Relaxed structures: P6222 NbGe2(10-10) on P4mm BaTiO3(110)

2 cells of NbGe2(10-10) on 3 of BaTiO3(110), with [0001] along [1-11]; the film is strained by +2.5% and −0.9% in the plane and −0.3% along its normal. The learned potential PET-MAD placed the film on the substrate, for up to three pairs of terminations. DFT then relaxed up to 6 Å on each side of the interface, with the rest of the substrate held and the rest of the film rigid, and the same atoms of each slab alone.

The interface (21 Ba, 36 Ge, 18 Nb, 63 O and 21 Ti atoms), relaxed in r2SCAN+rVV10:
159
Lattice="4.0379 5.6231 0 -8.0758 5.6231 0 0 0 46.08" pbc="T T F"
O -6.103 7.019 6.647
O -2.065 7.019 6.647
O 1.973 7.019 6.647
Ba -4.04 5.618 7.668
Ba -0.002 5.618 7.668
Ba -4.04 11.241 7.668
O -4.111 2.929 7.83
O -0.074 2.929 7.83
O -4.111 8.552 7.83
Ti -1.979 2.592 7.911
Ti -6.017 8.215 7.911
Ti -1.979 8.215 7.911
O -6.12 4.353 9.154
O -2.082 4.353 9.154
O 1.956 4.353 9.154
O -2.053 1.456 9.318
O -6.091 7.079 9.318
O -2.053 7.079 9.318
Ti -5.972 5.542 10.624
Ti -1.935 5.542 10.624
Ti 2.103 5.542 10.624
O -4.129 5.612 10.622
O -0.091 5.612 10.622
O 3.947 5.612 10.622
Ba 0.016 2.79 10.667
Ba -4.022 8.413 10.667
Ba 0.016 8.413 10.667
O -2.063 4.217 12.05
O 1.974 4.217 12.05
O -6.101 7.029 12.05
O -2.063 7.029 12.05
O 1.974 7.029 12.05
O -2.063 9.841 12.05
Ti -1.951 2.812 13.455
O -0.085 2.812 13.455
Ba -8.063 5.623 13.455
Ba -4.025 5.623 13.455
Ba 0.013 5.623 13.455
Ti -5.989 8.435 13.455
O -4.123 8.435 13.455
Ti -1.951 8.435 13.455
O -0.085 8.435 13.455
O -2.063 4.217 14.861
O 1.974 4.217 14.861
O -6.101 7.029 14.861
O -2.063 7.029 14.861
O 1.974 7.029 14.861
O -2.063 9.841 14.861
Ba -4.025 2.812 16.267
Ba 0.013 2.812 16.267
Ti -5.989 5.623 16.267
O -4.123 5.623 16.267
Ti -1.951 5.623 16.267
O -0.085 5.623 16.267
Ti 2.087 5.623 16.267
O 3.953 5.623 16.267
Ba -4.025 8.435 16.267
O -2.063 4.217 17.673
O 1.974 4.217 17.673
O -6.101 7.029 17.673
O -2.063 7.029 17.673
O 1.974 7.029 17.673
O -2.063 9.841 17.673
Ti -1.951 2.812 19.078
O -0.085 2.812 19.078
Ba -8.063 5.623 19.078
Ba -4.025 5.623 19.078
Ba 0.013 5.623 19.078
Ti -5.989 8.435 19.078
O -4.123 8.435 19.078
Ti -1.951 8.435 19.078
O -0.085 8.435 19.078
O 1.979 4.221 20.534
O -6.105 7.045 20.54
O -2.058 7.033 20.53
O 1.979 7.01 20.486
O -2.053 9.856 20.503
O -2.047 4.212 20.555
Ba 0.015 2.823 21.841
Ti 2.073 5.645 21.82
Ba -4.037 2.834 21.877
Ti -5.992 5.561 21.888
O -0.069 5.64 21.948
O 3.941 5.617 21.937
Ti -1.942 5.654 21.907
Ba -4.011 8.422 21.897
O -4.122 5.635 21.962
O -2.02 1.484 23.213
O -2.093 9.839 23.272
O 1.923 4.294 23.436
O -6.139 7.009 23.446
O -2.058 7.049 23.356
O -2.039 4.297 23.453
Ti -1.933 2.729 24.535
Ti 1.996 2.842 24.548
O -4.04 2.851 24.662
Ti -1.841 8.429 24.707
O -0.051 2.831 24.759
Ba -3.98 5.694 24.848
O -4.295 8.482 24.791
Ba -4.05 11.193 24.779
Ba -0.09 5.636 24.915
O 1.959 6.945 25.83
O -6.06 4.308 25.92
O -2.108 7.159 26.117
Nb -2.031 1.58 27.71
Nb -6.011 4.576 27.79
Ge -1.432 4.109 27.915
Ge 1.567 4.492 27.903
Ge -5.384 7.08 27.912
Ge -2.352 7.451 27.997
Ge -0.077 0.157 28.745
Ge -4.016 3.017 28.771
Nb -0.278 6.021 29.478
Nb -4.272 8.841 29.532
Nb 0.346 2.717 29.559
Nb -3.665 5.564 29.56
Ge -1.997 1.55 30.445
Ge -6 4.38 30.472
Ge -1.625 4.128 30.919
Ge 1.722 4.614 30.909
Ge -5.679 6.949 30.906
Ge -2.333 7.437 30.965
Nb 0.041 0.172 31.711
Nb -3.995 2.981 31.711
Ge 0.373 2.77 32.382
Ge -3.666 5.576 32.392
Ge -0.292 5.983 32.358
Ge -4.335 8.797 32.363
Ge -1.981 1.573 33.082
Ge -6.019 4.385 33.082
Nb -1.646 4.155 33.836
Nb 1.721 4.616 33.834
Nb -5.684 6.966 33.836
Nb -2.317 7.427 33.834
Ge 0.037 0.166 34.611
Ge -4.001 2.978 34.611
Ge 0.399 2.724 35.283
Ge -3.639 5.535 35.283
Ge -0.317 6.04 35.277
Ge -4.355 8.851 35.277
Nb -1.983 1.574 35.91
Nb -6.021 4.386 35.91
Ge -1.672 4.156 36.684
Ge 1.755 4.61 36.685
Ge -5.71 6.967 36.684
Ge -2.283 7.422 36.685
Ge 0.043 0.164 37.524
Ge -3.995 2.976 37.524
Nb 0.324 2.754 38.065
Nb -3.714 5.566 38.065
Nb -0.245 6.011 38.063
Nb -4.283 8.823 38.063
Ge -1.978 1.568 38.794
Ge -6.015 4.379 38.794
Ge -1.858 4.201 39.432
Ge 1.944 4.565 39.439
Ge -5.896 7.013 39.432
Ge -2.094 7.376 39.439

The strained slab of P6222 NbGe2(10-10) alone (36 Ge and 18 Nb atoms), relaxed in r2SCAN+rVV10:
54
Lattice="4.0379 5.6231 0 -8.0758 5.6231 0 0 0 25.6" pbc="T T F"
Nb -1.922 1.574 6.967
Nb -5.96 4.386 6.967
Ge -1.367 4.1 7.216
Ge 1.562 4.671 7.216
Ge -5.405 6.911 7.216
Ge -2.476 7.482 7.216
Ge 0.097 0.168 7.982
Ge -3.941 2.98 7.982
Nb 0.458 2.718 8.749
Nb -3.58 5.53 8.749
Nb -0.264 6.052 8.748
Nb -4.301 8.864 8.748
Ge -1.922 1.574 9.59
Ge -5.96 4.386 9.59
Ge -1.556 4.12 10.139
Ge 1.751 4.651 10.139
Ge -5.594 6.932 10.139
Ge -2.287 7.462 10.139
Nb 0.097 0.169 10.895
Nb -3.941 2.981 10.895
Ge 0.437 2.772 11.586
Ge -3.601 5.583 11.586
Ge -0.242 6.001 11.585
Ge -4.28 8.813 11.585
Ge -1.921 1.575 12.289
Ge -5.959 4.387 12.289
Nb -1.586 4.157 13.042
Nb 1.781 4.618 13.041
Nb -5.624 6.968 13.042
Nb -2.257 7.429 13.041
Ge 0.097 0.168 13.817
Ge -3.941 2.979 13.817
Ge 0.459 2.726 14.49
Ge -3.579 5.537 14.49
Ge -0.257 6.041 14.484
Ge -4.295 8.853 14.484
Nb -1.923 1.576 15.117
Nb -5.961 4.388 15.117
Ge -1.612 4.158 15.89
Ge 1.815 4.612 15.892
Ge -5.65 6.969 15.89
Ge -2.223 7.424 15.892
Ge 0.103 0.166 16.731
Ge -3.935 2.978 16.731
Nb 0.384 2.756 17.271
Nb -3.654 5.567 17.271
Nb -0.185 6.013 17.27
Nb -4.223 8.825 17.27
Ge -1.918 1.57 18.001
Ge -5.955 4.381 18.001
Ge -1.798 4.203 18.639
Ge 2.004 4.567 18.646
Ge -5.836 7.015 18.639
Ge -2.034 7.378 18.646

The interface (21 Ba, 36 Ge, 18 Nb, 63 O and 21 Ti atoms), relaxed in r2SCAN+rVV10:
159
Lattice="4.0379 5.6231 0 -8.0758 5.6231 0 0 0 46.08" pbc="T T F"
O -6.103 7.019 6.646
O -2.065 7.019 6.646
O 1.973 7.019 6.646
Ba -4.04 5.618 7.667
Ba -0.002 5.618 7.667
Ba -4.04 11.241 7.667
O -4.111 2.929 7.829
O -0.074 2.929 7.829
O -4.111 8.552 7.829
Ti -1.979 2.592 7.91
Ti -6.017 8.215 7.91
Ti -1.979 8.215 7.91
O -6.12 4.353 9.153
O -2.082 4.353 9.153
O 1.956 4.353 9.153
O -2.053 1.456 9.316
O -6.091 7.079 9.316
O -2.053 7.079 9.316
Ti -5.972 5.542 10.623
Ti -1.935 5.542 10.623
Ti 2.103 5.542 10.623
O -4.129 5.612 10.62
O -0.091 5.612 10.62
O 3.947 5.612 10.62
Ba 0.016 2.79 10.666
Ba -4.022 8.413 10.666
Ba 0.016 8.413 10.666
O -2.063 4.217 12.048
O 1.974 4.217 12.048
O -6.101 7.029 12.048
O -2.063 7.029 12.048
O 1.974 7.029 12.048
O -2.063 9.841 12.048
Ti -1.951 2.812 13.454
O -0.085 2.812 13.454
Ba -8.063 5.623 13.454
Ba -4.025 5.623 13.454
Ba 0.013 5.623 13.454
Ti -5.989 8.435 13.454
O -4.123 8.435 13.454
Ti -1.951 8.435 13.454
O -0.085 8.435 13.454
O -2.063 4.217 14.86
O 1.974 4.217 14.86
O -6.101 7.029 14.86
O -2.063 7.029 14.86
O 1.974 7.029 14.86
O -2.063 9.841 14.86
Ba -4.025 2.812 16.266
Ba 0.013 2.812 16.266
Ti -5.989 5.623 16.266
O -4.123 5.623 16.266
Ti -1.951 5.623 16.266
O -0.085 5.623 16.266
Ti 2.087 5.623 16.266
O 3.953 5.623 16.266
Ba -4.025 8.435 16.266
O -2.063 4.217 17.672
O 1.974 4.217 17.672
O -6.101 7.029 17.672
O -2.063 7.029 17.672
O 1.974 7.029 17.672
O -2.063 9.841 17.672
Ti -1.951 2.812 19.077
O -0.085 2.812 19.077
Ba -8.063 5.623 19.077
Ba -4.025 5.623 19.077
Ba 0.013 5.623 19.077
Ti -5.989 8.435 19.077
O -4.123 8.435 19.077
Ti -1.951 8.435 19.077
O -0.085 8.435 19.077
O -2.059 4.211 20.508
O 1.976 4.243 20.534
O 1.97 7.03 20.492
O -6.117 7.078 20.462
O -2.061 7.052 20.453
O -2.066 9.865 20.495
Ba -4.034 2.831 21.895
Ba -0.011 2.841 21.851
Ti -5.966 5.562 21.885
Ti -1.945 5.64 21.941
O -0.093 5.643 21.926
Ti 2.093 5.622 21.869
O -4.127 5.657 21.888
O 3.931 5.653 21.921
Ba -3.994 8.445 21.862
O -6.103 7.111 23.236
O -2.078 7.109 23.189
O -2.06 1.488 23.26
O -6.107 4.371 23.318
O -2.103 4.335 23.401
O 1.944 4.359 23.429
Ti -5.995 8.378 24.493
Ti -1.962 2.726 24.604
O -4.089 2.864 24.665
O -0.119 2.945 24.652
Ti -1.918 8.299 24.743
O -4.163 8.547 24.675
Ba -8.015 5.616 24.817
Ba -0.045 5.633 24.886
Ba -4.06 5.664 24.864
O -2.062 6.98 25.828
O 2.043 6.937 25.922
O -6.223 7.245 25.968
Ge -2.443 4.278 27.472
Ge -1.707 9.554 27.452
Ge 2.248 6.707 27.739
Ge -6.437 7.422 27.774
Ge -0.122 5.587 28.413
Ge -4.053 8.444 28.35
Nb -4.505 5.809 29.112
Nb -3.764 11.038 29.127
Nb -0.411 3.015 29.163
Nb 0.265 8.189 29.151
Ge -2.127 7.008 29.589
Ge 1.961 4.202 29.822
Ge -2.449 4.49 30.469
Ge -1.764 9.538 30.476
Ge 2.293 6.77 30.569
Ge -6.482 7.257 30.579
Nb -0.077 5.593 31.242
Nb -4.119 8.43 31.246
Ge -0.399 3.02 31.919
Ge -4.426 5.807 31.888
Ge 0.224 8.213 31.898
Ge -3.799 11.008 31.915
Ge 1.937 4.202 32.599
Ge -2.098 7.013 32.57
Nb -2.433 4.432 33.358
Nb 2.275 6.783 33.359
Nb -6.471 7.244 33.358
Nb -1.763 9.594 33.359
Ge -0.079 5.608 34.1
Ge -4.117 8.419 34.1
Ge -0.447 3.027 34.814
Ge -4.485 5.839 34.814
Ge 0.292 8.184 34.82
Ge -3.746 10.996 34.82
Nb 1.939 4.203 35.462
Nb -2.099 7.015 35.462
Ge -2.417 4.449 36.263
Ge 2.264 6.762 36.27
Ge -6.455 7.261 36.263
Ge -1.774 9.574 36.27
Ge -0.079 5.607 36.79
Ge -4.117 8.418 36.79
Nb -0.404 3.041 37.612
Nb -4.442 5.853 37.612
Nb 0.252 8.177 37.617
Nb -3.786 10.988 37.617
Ge 1.942 4.198 38.495
Ge -2.096 7.009 38.495
Ge -1.863 1.344 39.187
Ge -5.901 4.156 39.187
Ge -2.32 4.245 39.192
Ge -6.358 7.056 39.192
Nb -0.077 5.608 39.432
Nb -4.115 8.42 39.432

The strained slab of P6222 NbGe2(10-10) alone (36 Ge and 18 Nb atoms), relaxed in r2SCAN+rVV10:
54
Lattice="4.0379 5.6231 0 -8.0758 5.6231 0 0 0 25.6" pbc="T T F"
Ge -2.51 4.593 6.964
Ge 2.352 6.636 6.962
Ge -6.545 7.407 6.967
Ge -1.683 9.45 6.959
Ge -0.077 5.614 7.566
Ge -4.112 8.426 7.566
Nb -0.445 3.077 8.308
Nb -4.483 5.89 8.309
Nb 0.285 8.15 8.31
Nb -3.753 10.962 8.31
Ge 1.94 4.207 9.012
Ge -2.097 7.019 9.012
Ge -2.443 4.473 9.687
Ge 2.282 6.753 9.686
Ge -6.481 7.284 9.688
Ge -1.756 9.564 9.685
Nb -0.08 5.612 10.466
Nb -4.118 8.424 10.466
Ge -0.394 3.01 11.093
Ge -4.432 5.822 11.093
Ge 0.231 8.215 11.095
Ge -3.807 11.027 11.095
Ge 1.938 4.207 11.804
Ge -2.1 7.019 11.803
Nb -2.436 4.438 12.548
Nb 2.273 6.788 12.55
Nb -6.474 7.25 12.548
Nb -1.765 9.6 12.55
Ge -0.081 5.614 13.291
Ge -4.119 8.425 13.291
Ge -0.45 3.033 14.004
Ge -4.487 5.844 14.004
Ge 0.289 8.19 14.01
Ge -3.749 11.002 14.01
Nb 1.937 4.209 14.653
Nb -2.101 7.021 14.653
Ge -2.42 4.455 15.453
Ge 2.261 6.768 15.46
Ge -6.458 7.266 15.453
Ge -1.777 9.579 15.46
Ge -0.082 5.612 15.98
Ge -4.12 8.424 15.98
Nb -0.407 3.047 16.802
Nb -4.445 5.859 16.802
Nb 0.25 8.182 16.808
Nb -3.788 10.994 16.808
Ge 1.94 4.203 17.685
Ge -2.098 7.015 17.685
Ge -1.866 1.35 18.378
Ge -5.904 4.161 18.378
Ge -2.322 4.251 18.382
Ge -6.36 7.062 18.382
Nb -0.079 5.614 18.622
Nb -4.117 8.425 18.622
